Relaxed structures from a DFT study of the Σ77 (645)[11-2] symmetric tilt grain boundary in CsCl-type NiAl

They can include metastable forms and reference structures, such as a clean host or a free molecule. Learned potentials proposed many of the starting structures, and made any amorphous part.

One form of the boundary (72 Al and 72 Ni atoms), relaxed in r2SCAN:
144
Lattice="7.0148 0 0 1.1691 10.259 0 0 0 24.1682" pbc="T T T"
Ni 6.457 7.134 0.059
Al 0.545 0.978 0.19
Ni 2.946 5.097 0.421
Al 5.236 9.237 0.569
Ni 6.414 3.101 0.683
Ni 2.885 1.138 0.918
Al 1.769 7.251 0.87
Al 5.286 5.253 1.173
Ni 7.557 9.371 1.383
Al 1.711 3.243 1.491
Al 5.227 1.237 1.808
Ni 4.133 7.36 1.813
Ni 7.61 5.397 2.081
Al 2.911 9.509 2.085
Ni 4.073 3.39 2.251
Al 6.465 7.514 2.555
Ni 0.503 1.352 2.696
Al 2.903 5.503 2.876
Ni 5.249 9.64 3.017
Al 6.4 3.498 3.105
Al 2.89 1.514 3.305
Ni 1.861 7.652 3.315
Ni 5.243 5.618 3.607
Al 7.52 9.717 3.914
Ni 1.643 3.607 3.954
Ni 5.222 1.655 4.208
Al 4.223 7.797 4.275
Ni 2.928 9.935 4.401
Al 7.569 5.842 4.507
Al 4.06 3.759 4.621
Al 0.427 1.637 5.368
Ni 2.936 5.94 5.402
Ni 6.386 3.879 5.515
Ni 2.818 1.978 5.581
Al 5.201 10.205 5.58
Al 1.737 8.093 5.674
Ni 6.316 8.125 6.006
Al 5.303 5.924 6.124
Al 1.669 3.933 6.442
Ni 5.281 1.878 6.8
Ni 2.907 10.238 6.791
Ni 4.032 4.042 6.868
Ni 7.629 6.029 6.886
Al 4.053 8.107 7.077
Al 7.557 10.009 7.268
Al 3.003 1.853 7.862
Al 6.334 3.946 7.984
Ni 1.804 7.992 8.031
Ni 5.3 9.909 8.144
Al 2.911 5.756 8.204
Ni 0.548 1.733 8.351
Al 6.429 7.652 8.502
Al 2.934 9.858 9.082
Ni 4.105 3.621 9.173
Al 5.308 1.529 9.286
Ni 7.635 5.677 9.337
Ni 4.102 7.678 9.498
Al 1.719 3.535 9.642
Ni 7.58 9.63 9.772
Al 5.263 5.558 10.005
Ni 2.954 1.436 10.244
Al 1.775 7.542 10.366
Ni 6.429 3.404 10.46
Al 5.286 9.539 10.589
Ni 2.917 5.39 10.776
Al 0.587 1.284 10.94
Ni 6.427 7.423 11.098
Al 4.102 3.262 11.459
Ni 2.966 9.441 11.454
Ni 5.305 1.115 11.738
Al 7.587 5.262 11.69
Al 4.097 7.267 11.924
Ni 1.727 3.125 12.143
Al 7.639 9.281 12.274
Ni 5.237 5.162 12.506
Al 2.948 1.022 12.653
Ni 1.77 7.158 12.767
Al 6.415 3.008 12.954
Ni 5.299 9.121 13.002
Al 2.898 5.006 13.257
Ni 0.626 0.888 13.467
Al 6.473 7.016 13.575
Ni 4.051 2.899 13.897
Al 2.957 9.022 13.892
Al 5.273 0.75 14.169
Ni 0.574 4.862 14.165
Ni 4.111 6.869 14.335
Al 1.719 2.745 14.639
Ni 7.68 8.907 14.78
Al 5.281 4.756 14.96
Ni 2.934 0.619 15.101
Al 1.784 6.761 15.19
Ni 6.323 2.607 15.399
Al 5.294 8.745 15.389
Ni 2.941 4.641 15.691
Al 0.664 0.542 15.998
Ni 6.541 6.652 16.038
Ni 2.962 8.604 16.292
Al 3.961 2.462 16.359
Ni 5.256 0.324 16.485
Al 0.615 4.417 16.591
Al 4.124 6.5 16.705
Ni 5.248 4.319 17.486
Al 7.757 8.622 17.452
Ni 1.798 6.38 17.599
Al 2.983 0.054 17.664
Ni 5.366 8.281 17.665
Al 6.447 2.166 17.758
Ni 1.868 2.134 18.09
Al 2.881 4.335 18.208
Al 6.515 6.326 18.526
Ni 5.277 0.021 18.875
Ni 2.903 8.381 18.884
Ni 0.555 4.23 18.97
Ni 4.152 6.217 18.952
Al 4.131 2.152 19.161
Al 0.627 0.25 19.353
Al 5.181 8.406 19.946
Ni 6.38 2.267 20.115
Al 1.85 6.313 20.068
Ni 2.884 0.351 20.228
Al 5.273 4.503 20.288
Ni 7.636 8.526 20.435
Al 1.755 2.607 20.586
Al 5.249 0.401 21.166
Ni 4.079 6.638 21.257
Ni 0.549 4.582 21.421
Al 2.876 8.73 21.37
Ni 4.082 2.581 21.582
Al 6.465 6.724 21.726
Ni 0.603 0.629 21.856
Al 2.921 4.701 22.089
Ni 5.23 8.823 22.328
Al 6.409 2.717 22.45
Ni 1.755 6.855 22.544
Al 2.898 0.72 22.673
Ni 5.267 4.869 22.86
Al 7.597 8.975 23.024
Ni 1.757 2.836 23.182
Ni 5.218 0.819 23.538
Al 4.082 6.997 23.543
Al 0.597 4.997 23.774
Ni 2.879 9.144 23.823
Al 4.087 2.992 24.008

One form of the boundary (76 Al and 76 Ni atoms), relaxed in r2SCAN:
152
Lattice="7.0148 0 0 1.1691 10.259 0 0 0 25.4983" pbc="T T T"
Al 7.052 2.135 0.148
Ni 2.355 6.272 0.359
Al 3.531 0.158 0.474
Ni 5.933 4.263 0.684
Al 1.203 8.418 0.78
Ni 2.388 2.313 0.973
Al 4.735 6.413 1.046
Ni 5.846 0.283 1.319
Al 1.199 4.43 1.542
Ni 3.539 8.54 1.675
Al 4.709 2.407 1.79
Al 1.214 0.418 2.045
Ni 7.069 6.571 2.02
Ni 3.587 4.571 2.217
Al 5.882 8.715 2.458
Ni 6.99 2.488 2.624
Al 2.347 6.691 2.84
Ni 3.546 0.563 2.962
Ni 1.249 8.84 3.15
Al 5.928 4.677 3.151
Al 2.358 2.74 3.348
Ni 4.731 6.782 3.297
Al 5.87 0.551 3.934
Ni 1.159 4.924 4.15
Ni 4.715 2.796 4.243
Al 3.534 8.901 4.27
Ni 1.247 0.866 4.388
Al 6.926 7.1 4.484
Al 3.609 4.983 4.584
Al 7.007 2.898 5.087
Al 3.511 0.975 5.399
Ni 2.348 3.076 5.648
Ni 4.622 7.135 5.599
Ni 1.164 9.218 5.601
Ni 5.874 4.96 5.65
Al 2.251 7.063 6.005
Al 5.882 9.046 6.34
Al 1.113 0.978 6.739
Al 4.678 3.017 6.843
Ni 3.431 5.079 6.859
Ni 6.964 6.973 6.93
Ni 3.505 9.08 6.987
Al 1.024 4.747 7.056
Ni 5.754 0.773 7.395
Al 4.622 6.9 7.843
Ni 2.34 2.821 8.028
Al 1.152 8.893 7.974
Ni 5.816 4.797 8.227
Al 3.48 0.644 8.261
Ni 2.206 6.697 8.496
Al 6.963 2.635 8.589
Ni 5.812 8.782 8.835
Ni 1.177 0.519 9.115
Al 3.477 4.638 9.123
Ni 4.666 2.489 9.377
Al 6.963 6.634 9.364
Al 3.457 8.634 9.588
Ni 1.084 4.485 9.773
Al 5.827 0.38 9.902
Ni 4.631 6.518 10.203
Al 2.308 2.361 10.334
Ni 1.16 8.51 10.414
Al 5.798 4.364 10.641
Ni 3.486 0.225 10.74
Al 2.272 6.368 10.965
Ni 6.949 2.239 11.074
Al 5.825 8.377 11.28
Ni 3.449 4.239 11.463
Al 1.137 0.112 11.586
Ni 6.982 6.225 11.813
Al 4.646 2.109 11.906
Ni 3.463 8.246 12.07
Al 1.115 4.095 12.264
Ni 6.97 10.257 12.373
Al 4.622 6.107 12.583
Ni 2.322 1.956 12.734
Al 1.132 8.124 12.897
Ni 5.829 3.987 13.109
Al 4.653 10.101 13.224
Ni 2.251 5.996 13.433
Al 6.981 1.841 13.529
Ni 5.796 7.947 13.722
Al 3.449 3.846 13.795
Ni 2.338 9.976 14.068
Al 6.985 5.829 14.291
Ni 4.645 1.719 14.424
Al 3.475 7.852 14.539
Ni 1.115 3.688 14.769
Al 6.969 9.841 14.794
Ni 4.597 5.688 14.967
Al 2.302 1.544 15.207
Ni 1.194 7.771 15.373
Al 5.837 3.568 15.589
Ni 4.637 9.697 15.712
Ni 6.935 1.419 15.899
Al 2.255 5.583 15.9
Ni 3.453 3.477 16.046
Al 5.826 7.519 16.097
Al 2.314 9.708 16.683
Ni 7.025 5.335 16.899
Al 4.65 1.358 17.019
Ni 3.469 7.463 16.992
Ni 6.936 9.393 17.138
Al 1.258 3.159 17.233
Al 4.575 5.276 17.333
Al 1.177 7.361 17.836
Al 4.673 9.284 18.148
Ni 7.02 1.041 18.35
Ni 3.562 3.124 18.349
Ni 2.31 5.299 18.4
Ni 5.836 7.183 18.397
Al 5.933 3.196 18.754
Al 2.302 1.213 19.089
Al 7.071 9.281 19.488
Ni 4.753 5.18 19.608
Al 3.506 7.242 19.592
Ni 4.679 1.179 19.736
Ni 1.22 3.287 19.679
Al 7.16 5.512 19.805
Ni 2.43 9.486 20.144
Al 3.562 3.359 20.592
Al 7.032 1.366 20.723
Ni 5.843 7.438 20.777
Ni 2.368 5.462 20.976
Al 4.704 9.615 21.01
Ni 5.978 3.562 21.245
Al 1.221 7.624 21.338
Ni 2.372 1.477 21.585
Al 4.707 5.621 21.872
Ni 7.006 9.74 21.864
Al 1.221 3.625 22.113
Ni 3.518 7.77 22.126
Al 4.727 1.625 22.337
Ni 7.1 5.774 22.523
Al 2.357 9.879 22.651
Ni 3.553 3.741 22.952
Al 5.876 7.898 23.084
Ni 7.024 1.749 23.163
Al 2.386 5.895 23.39
Ni 4.698 10.034 23.489
Al 5.912 3.891 23.714
Ni 1.235 8.02 23.823
Al 2.359 1.882 24.029
Ni 4.735 6.02 24.212
Al 7.047 10.147 24.335
Ni 1.202 4.034 24.562
Al 3.538 8.15 24.655
Ni 4.721 2.013 24.819
Al 7.069 6.164 25.013
Ni 1.214 0.002 25.122
Al 3.562 4.152 25.332
Ni 5.862 8.303 25.484

One form of the boundary (74 Al and 74 Ni atoms), relaxed in r2SCAN:
148
Lattice="7.0148 0 0 1.1691 10.259 0 0 0 24.8003" pbc="T T T"
Al 0.562 0.957 0.263
Al 5.213 9.208 0.548
Ni 2.904 5.078 0.558
Ni 6.439 3.093 0.774
Al 1.73 7.227 0.889
Ni 2.911 1.076 1.018
Al 5.28 5.239 1.181
Ni 7.552 9.37 1.318
Al 1.752 3.205 1.614
Ni 4.016 7.324 1.797
Al 5.233 1.226 1.878
Ni 0.61 5.323 2.103
Al 2.883 9.481 2.167
Ni 4.125 3.413 2.394
Al 6.419 7.48 2.377
Ni 0.536 1.355 2.754
Al 2.902 5.489 3.001
Ni 5.215 9.602 3.048
Al 6.42 3.464 3.238
Al 2.927 1.487 3.419
Ni 1.72 7.635 3.385
Ni 5.324 5.624 3.573
Al 7.559 9.779 3.804
Ni 1.669 3.514 4.061
Ni 5.226 1.618 4.337
Al 3.999 7.765 4.264
Al 7.634 5.727 4.528
Ni 2.938 9.961 4.541
Ni 6.398 7.847 4.651
Al 4.073 3.776 4.778
Al 0.447 1.581 5.498
Ni 2.939 1.887 5.741
Ni 6.417 3.89 5.706
Al 5.304 10.015 5.726
Al 1.612 8.275 5.818
Al 5.183 6.04 5.914
Ni 2.724 6.071 5.906
Al 1.739 3.836 6.515
Ni 5.32 1.845 6.953
Ni 6.341 8.155 6.987
Ni 2.946 10.217 7.001
Ni 4.072 4.06 7.056
Al 7.542 6.101 7.231
Al 3.983 8.012 7.373
Al 7.601 10.095 7.676
Al 3.037 1.907 8.069
Al 6.364 3.78 8.235
Ni 5.287 5.976 8.238
Ni 1.721 7.972 8.281
Ni 5.256 9.959 8.482
Al 2.896 5.714 8.574
Ni 0.612 1.701 8.731
Al 6.407 7.83 9.248
Ni 4.17 3.727 9.431
Al 2.938 9.839 9.366
Al 5.309 1.563 9.586
Ni 7.578 5.682 9.627
Al 1.745 3.557 9.902
Ni 4.004 7.653 9.877
Ni 7.612 9.707 10.197
Ni 2.983 1.462 10.461
Al 5.258 5.562 10.545
Al 1.737 7.552 10.724
Ni 6.464 3.399 10.777
Al 5.255 9.571 10.983
Ni 2.85 5.399 11.126
Al 0.622 1.299 11.252
Ni 6.437 7.434 11.612
Al 4.127 3.299 11.746
Ni 2.939 9.427 11.801
Al 7.584 5.279 12.044
Ni 5.315 1.165 12.092
Al 4.071 7.285 12.345
Ni 1.742 3.145 12.361
Al 7.622 9.302 12.663
Al 2.971 1.051 12.949
Ni 5.28 5.181 12.958
Ni 1.744 7.166 13.174
Al 6.454 3.032 13.289
Ni 5.273 9.183 13.418
Al 2.904 5.02 13.582
Ni 0.632 0.889 13.718
Al 6.432 7.054 14.015
Ni 4.168 2.935 14.197
Al 2.951 9.033 14.278
Ni 7.574 4.936 14.503
Al 5.301 0.778 14.568
Al 1.765 2.779 14.777
Ni 4.059 6.846 14.794
Ni 7.648 8.904 15.155
Ni 2.969 0.657 15.448
Al 5.282 4.77 15.401
Al 1.763 6.795 15.638
Ni 6.464 2.624 15.785
Al 5.257 8.772 15.819
Ni 2.859 4.635 15.973
Al 0.625 0.48 16.204
Ni 6.515 6.745 16.462
Al 4.185 2.494 16.664
Ni 2.958 8.641 16.737
Ni 5.246 0.298 16.941
Al 0.55 4.533 16.928
Ni 1.786 2.412 17.051
Al 4.11 6.483 17.178
Al 7.737 8.678 17.898
Al 2.88 0.244 18.126
Ni 1.767 6.37 18.106
Ni 5.245 8.373 18.141
Al 6.572 1.984 18.218
Al 3 4.219 18.314
Ni 5.459 4.188 18.306
Al 6.445 6.423 18.915
Ni 5.238 0.042 19.401
Ni 1.843 2.104 19.387
Ni 2.864 8.414 19.353
Ni 4.112 6.199 19.456
Al 0.642 4.158 19.632
Al 4.201 2.247 19.773
Al 0.583 0.164 20.076
Al 5.147 8.352 20.469
Ni 2.897 4.283 20.638
Al 1.82 6.48 20.635
Ni 6.463 2.287 20.681
Ni 2.928 0.3 20.882
Al 5.288 4.545 20.974
Ni 7.572 8.558 21.131
Al 1.776 2.429 21.648
Al 5.246 0.421 21.766
Ni 4.014 6.532 21.831
Ni 0.606 4.577 22.027
Al 2.875 8.696 21.986
Ni 4.18 2.606 22.278
Al 6.439 6.702 22.302
Ni 0.572 0.552 22.597
Al 2.925 4.697 22.946
Ni 5.201 8.797 22.861
Al 6.446 2.707 23.124
Ni 1.719 6.86 23.178
Al 2.929 0.688 23.383
Ni 5.334 4.86 23.527
Al 7.561 8.96 23.652
Ni 1.747 2.825 24.012
Al 4.057 6.96 24.146
Ni 5.244 0.832 24.202
Al 0.6 4.98 24.444
Ni 2.869 9.094 24.492
Al 4.113 2.974 24.745
Ni 6.442 7.114 24.762

The cleaved cell (72 Al and 72 Ni atoms), relaxed in r2SCAN:
144
Lattice="7.0148 0 0 1.1691 10.259 0 0 0 37.1682" pbc="T T F"
Ni 2.969 2.119 6.941
Al 1.666 8.245 7.008
Al 4.156 0.072 7.203
Ni 6.394 3.909 7.167
Al 1.774 4.251 7.15
Al 0.576 1.874 7.387
Al 5.343 6.034 7.353
Ni 2.954 6.295 7.451
Ni 6.421 8.241 7.745
Ni 4.044 4.08 7.961
Ni 2.974 10.219 8.054
Ni 7.582 6.053 8.165
Ni 5.285 1.966 8.324
Al 4.099 8.126 8.423
Al 7.612 10.066 8.756
Al 2.926 1.907 9.178
Al 6.438 3.951 9.421
Ni 1.817 7.898 9.367
Ni 5.28 9.929 9.637
Al 2.948 5.673 9.677
Ni 0.552 1.653 9.952
Al 6.438 7.689 10.031
Ni 4.134 3.633 10.393
Al 2.924 9.811 10.431
Ni 7.654 5.682 10.668
Al 5.272 1.529 10.756
Ni 4.086 7.685 10.918
Al 1.745 3.528 11.08
Ni 7.596 9.642 11.216
Al 5.275 5.549 11.402
Ni 2.917 1.408 11.574
Al 1.776 7.537 11.758
Ni 6.435 3.407 11.863
Al 5.277 9.536 12.036
Ni 2.935 5.38 12.157
Al 0.579 1.269 12.405
Ni 6.444 7.417 12.512
Al 4.099 3.26 12.765
Ni 2.946 9.412 12.86
Al 7.607 5.26 13.066
Ni 5.269 1.13 13.206
Al 4.1 7.253 13.328
Ni 1.747 3.122 13.555
Al 7.628 9.274 13.7
Ni 5.262 5.142 13.877
Al 2.93 1.01 14.035
Ni 1.77 7.149 14.172
Al 6.421 3.005 14.353
Ni 5.277 9.111 14.428
Al 2.913 4.996 14.636
Ni 0.623 0.877 14.899
Al 6.473 7.002 14.977
Ni 4.059 2.875 15.244
Al 2.946 9.005 15.306
Al 5.264 0.733 15.595
Ni 0.584 4.855 15.56
Ni 4.109 6.852 15.73
Al 1.726 2.731 16.037
Ni 7.677 8.895 16.201
Al 5.284 4.738 16.341
Ni 2.927 0.596 16.494
Al 1.785 6.746 16.589
Ni 6.322 2.59 16.802
Al 5.286 8.726 16.801
Ni 2.945 4.621 17.063
Al 0.666 0.531 17.422
Ni 6.54 6.637 17.434
Al 3.958 2.444 17.742
Ni 2.952 8.585 17.716
Ni 5.247 0.308 17.904
Al 0.616 4.4 17.983
Al 4.121 6.475 18.096
Ni 5.244 4.298 18.866
Al 7.747 8.604 18.869
Ni 1.793 6.363 18.997
Al 2.979 0.038 19.077
Ni 5.357 8.259 19.067
Al 6.441 2.154 19.168
Ni 1.858 2.114 19.502
Al 2.879 4.312 19.586
Al 6.502 6.297 19.913
Ni 5.269 0.005 20.293
Ni 4.144 6.192 20.343
Ni 2.892 8.361 20.297
Ni 0.555 4.216 20.365
Al 4.126 2.139 20.566
Al 0.623 0.236 20.765
Al 5.175 8.397 21.343
Ni 6.38 2.26 21.53
Al 1.837 6.291 21.454
Ni 2.883 0.346 21.648
Al 5.26 4.481 21.682
Ni 7.63 8.517 21.865
Al 1.754 2.589 21.995
Al 5.25 0.396 22.582
Ni 4.066 6.624 22.637
Ni 0.529 4.555 22.807
Al 2.876 8.722 22.775
Ni 4.086 2.565 22.995
Al 6.444 6.701 23.119
Ni 0.618 0.626 23.27
Al 2.909 4.682 23.473
Ni 5.224 8.804 23.723
Al 6.405 2.699 23.886
Ni 1.732 6.836 23.905
Al 2.903 0.711 24.122
Ni 5.248 4.844 24.253
Al 7.59 8.961 24.414
Ni 1.764 2.826 24.587
Al 4.059 6.981 24.912
Ni 5.217 0.791 24.953
Al 0.571 4.978 25.145
Ni 2.866 9.127 25.218
Al 4.084 2.977 25.432
Ni 6.426 7.122 25.621
Al 0.55 0.992 25.78
Ni 2.909 5.097 25.962
Al 5.212 9.241 26.138
Ni 6.399 3.121 26.325
Al 1.735 7.245 26.408
Ni 2.884 1.149 26.594
Al 5.248 5.241 26.748
Ni 7.549 9.369 26.895
Al 1.724 3.241 27.063
Ni 4.083 7.372 27.297
Al 5.232 1.234 27.367
Ni 7.572 5.402 27.549
Al 2.884 9.518 27.634
Ni 4.079 3.366 27.853
Al 6.409 7.538 28.139
Ni 0.55 1.4 28.283
Al 2.908 5.534 28.447
Ni 5.21 9.657 28.569
Al 6.427 3.491 28.847
Ni 1.735 7.653 28.818
Ni 5.267 5.623 29.135
Al 2.848 1.494 29.152
Ni 1.772 3.686 29.392
Al 7.553 9.748 29.394
Ni 5.173 1.61 29.647
Al 4.083 7.713 29.721
Al 7.595 5.773 29.947
Ni 2.883 9.752 29.884
Al 4.05 3.805 30.228

The cleaved cell (72 Al and 72 Ni atoms), relaxed in r2SCAN:
144
Lattice="7.0148 0 0 1.1691 10.259 0 0 0 37.1682" pbc="T T F"
Al 2.903 9.86 6.941
Ni 4.09 3.54 7.012
Al 5.316 1.526 7.2
Ni 7.581 5.54 7.305
Al 1.737 3.471 7.497
Ni 4.046 7.67 7.467
Al 5.239 5.525 7.784
Ni 7.661 9.712 7.801
Al 1.727 7.527 8
Ni 2.955 1.405 8.055
Al 5.301 9.524 8.29
Ni 6.406 3.42 8.372
Ni 2.899 5.41 8.571
Al 0.59 1.301 8.802
Ni 6.451 7.437 8.872
Al 4.076 3.274 9.265
Ni 2.95 9.407 9.3
Ni 5.258 1.129 9.64
Al 7.588 5.266 9.554
Al 4.108 7.247 9.738
Ni 1.714 3.13 9.999
Al 7.629 9.274 10.135
Ni 5.248 5.16 10.311
Al 2.909 1.008 10.461
Ni 1.781 7.174 10.522
Al 6.396 3 10.803
Ni 5.261 9.126 10.774
Al 2.896 5.004 11.058
Ni 0.593 0.884 11.35
Al 6.481 7.022 11.371
Ni 4.031 2.863 11.702
Al 2.95 9.007 11.722
Al 5.245 0.721 12.02
Ni 0.574 4.839 12.006
Ni 4.117 6.841 12.131
Al 1.71 2.727 12.474
Ni 7.694 8.888 12.632
Al 5.277 4.737 12.762
Ni 2.914 0.587 12.933
Al 1.793 6.742 12.981
Ni 6.297 2.581 13.246
Al 5.293 8.719 13.188
Ni 2.94 4.617 13.504
Ni 6.556 6.64 13.841
Al 0.659 0.524 13.857
Ni 2.967 8.575 14.121
Al 3.94 2.432 14.183
Ni 5.237 0.294 14.324
Al 0.61 4.4 14.412
Al 4.131 6.476 14.507
Ni 5.238 4.297 15.272
Al 7.756 8.595 15.285
Ni 1.803 6.365 15.411
Al 2.975 0.024 15.5
Ni 5.365 8.258 15.474
Al 6.433 2.148 15.596
Ni 1.858 2.111 15.904
Al 2.875 4.312 16.025
Al 6.506 6.295 16.325
Ni 2.896 8.36 16.714
Ni 6.443 10.256 16.708
Ni 0.542 4.206 16.783
Ni 4.147 6.194 16.759
Al 4.115 2.121 16.99
Al 0.62 0.227 17.184
Al 5.179 8.381 17.762
Ni 6.365 2.238 17.944
Al 1.839 6.296 17.88
Ni 2.876 0.32 18.061
Al 5.258 4.475 18.102
Ni 7.634 8.512 18.283
Al 1.743 2.579 18.402
Al 5.24 0.379 19.001
Ni 4.065 6.612 19.068
Ni 0.531 4.554 19.219
Al 2.876 8.708 19.205
Ni 4.069 2.554 19.41
Al 6.453 6.694 19.538
Ni 0.602 0.611 19.688
Al 2.91 4.673 19.894
Ni 5.226 8.793 20.155
Al 6.395 2.694 20.277
Ni 1.746 6.829 20.36
Al 2.898 0.689 20.513
Ni 5.247 4.842 20.687
Al 7.599 8.954 20.84
Ni 1.755 2.811 20.975
Ni 5.213 0.802 21.378
Al 4.078 6.97 21.353
Al 0.585 4.957 21.563
Ni 2.884 9.115 21.674
Al 4.076 2.958 21.853
Ni 6.467 7.101 22.025
Al 0.553 0.962 22.182
Ni 2.937 5.071 22.386
Al 5.24 9.21 22.578
Ni 6.401 3.078 22.681
Ni 2.883 1.09 22.931
Al 1.761 7.227 22.866
Al 5.268 5.229 23.174
Ni 7.59 9.35 23.32
Al 1.73 3.202 23.463
Al 5.23 1.203 23.825
Ni 4.087 7.339 23.763
Ni 7.605 5.335 23.972
Al 2.918 9.483 24.141
Ni 4.071 3.361 24.292
Al 6.453 7.477 24.483
Ni 0.552 1.346 24.672
Al 2.907 5.474 24.818
Al 6.408 3.479 25.092
Ni 5.269 9.576 25.062
Al 2.913 1.48 25.356
Ni 1.783 7.628 25.379
Ni 5.242 5.636 25.648
Al 7.593 9.742 25.809
Ni 1.712 3.589 25.925
Ni 5.218 1.631 26.242
Al 4.107 7.76 26.209
Al 7.599 5.739 26.413
Ni 2.961 9.932 26.529
Al 4.087 3.724 26.725
Ni 6.466 7.839 26.904
Al 0.471 1.64 27.194
Ni 2.898 5.865 27.244
Ni 6.421 3.895 27.465
Al 5.295 10.024 27.521
Ni 2.872 1.877 27.705
Al 1.839 8.154 27.795
Al 5.219 6.029 28.127
Al 1.738 4.015 28.394
Ni 5.287 1.967 28.78
Ni 7.587 6.133 28.795
Ni 1.803 0.036 29.002
Ni 4.075 4.106 29.051
Ni 0.698 2.222 29.45
Al 6.412 8.133 29.395
Al 6.598 0.147 29.785
Al 6.336 4.112 29.828
Al 2.866 6.08 29.75
Ni 5.401 10.25 29.827
Al 3.064 2.08 30.03
Ni 1.667 8.13 30.063
Al 3.907 8.531 30.227
